Relaxed structures: ZrSe3 on WS2

In the stack, the two sheets are strained by up to about 3% to share a cell.

The stack (S24Se30W12Zr10), relaxed in r2SCAN+rVV10:
76
Lattice="9.4083 0 0 -3.2605 11.0173 0 0 0 26.8151" pbc="T T F"
S 1.558 0.918 6.991
S 4.698 0.921 6.994
S 7.83 0.921 6.998
S -0.042 3.673 6.993
S 3.097 3.675 6.993
S 6.233 3.673 6.998
S -1.64 6.429 6.995
S 1.496 6.428 6.992
S 4.634 6.428 6.996
S -0.103 9.18 6.991
S 3.036 9.182 6.995
S 6.168 9.183 6.997
W 1.535 2.75 8.558
W 4.671 2.752 8.565
W 7.807 2.752 8.567
W -0.064 5.507 8.561
W 3.07 5.507 8.562
W 6.208 5.505 8.567
W -1.664 8.261 8.563
W 1.473 8.259 8.558
W 4.609 8.259 8.567
W -0.127 11.013 8.557
W 3.01 11.014 8.566
W 6.146 11.015 8.566
S 1.564 0.917 10.128
S 4.689 0.918 10.129
S 7.832 0.921 10.14
S -0.035 3.675 10.128
S 3.091 3.675 10.126
S 6.232 3.673 10.141
S -1.637 6.431 10.133
S 1.495 6.431 10.129
S 4.631 6.424 10.136
S -0.1 9.181 10.126
S 3.03 9.178 10.133
S 6.17 9.186 10.138
Se 5.553 1.069 13.592
Se 0.617 1.362 13.608
Se -0.758 3.267 13.593
Se 3.738 3.561 13.618
Se 2.364 5.468 13.579
Se 6.838 5.763 13.609
Se 5.473 7.677 13.583
Se 0.546 7.972 13.601
Se -0.826 9.881 13.586
Se 3.662 10.177 13.609
Zr 7.782 1.222 15.22
Zr 1.485 3.425 15.216
Zr 4.597 5.629 15.217
Zr -1.701 7.832 15.215
Zr 1.412 10.036 15.216
Se 3.078 1.221 16.194
Se 6.189 3.425 16.195
Se -0.108 5.628 16.194
Se 3.003 7.832 16.194
Se 6.115 10.035 16.194
Se 6.223 0.123 17.195
Se -0.072 2.327 17.195
Se 3.037 4.53 17.195
Se 6.15 6.734 17.194
Se -0.148 8.937 17.194
Zr 1.519 0.124 18.173
Zr 4.63 2.327 18.173
Zr 7.741 4.53 18.173
Zr 1.444 6.734 18.172
Zr 4.555 8.937 18.173
Se 3.755 0.28 19.806
Se 2.384 2.188 19.781
Se 6.866 2.484 19.806
Se 5.495 4.391 19.781
Se 0.569 4.688 19.806
Se -0.802 6.595 19.78
Se 3.68 6.891 19.806
Se 2.309 8.798 19.781
Se -2.617 9.094 19.806
Se 5.421 11.002 19.78
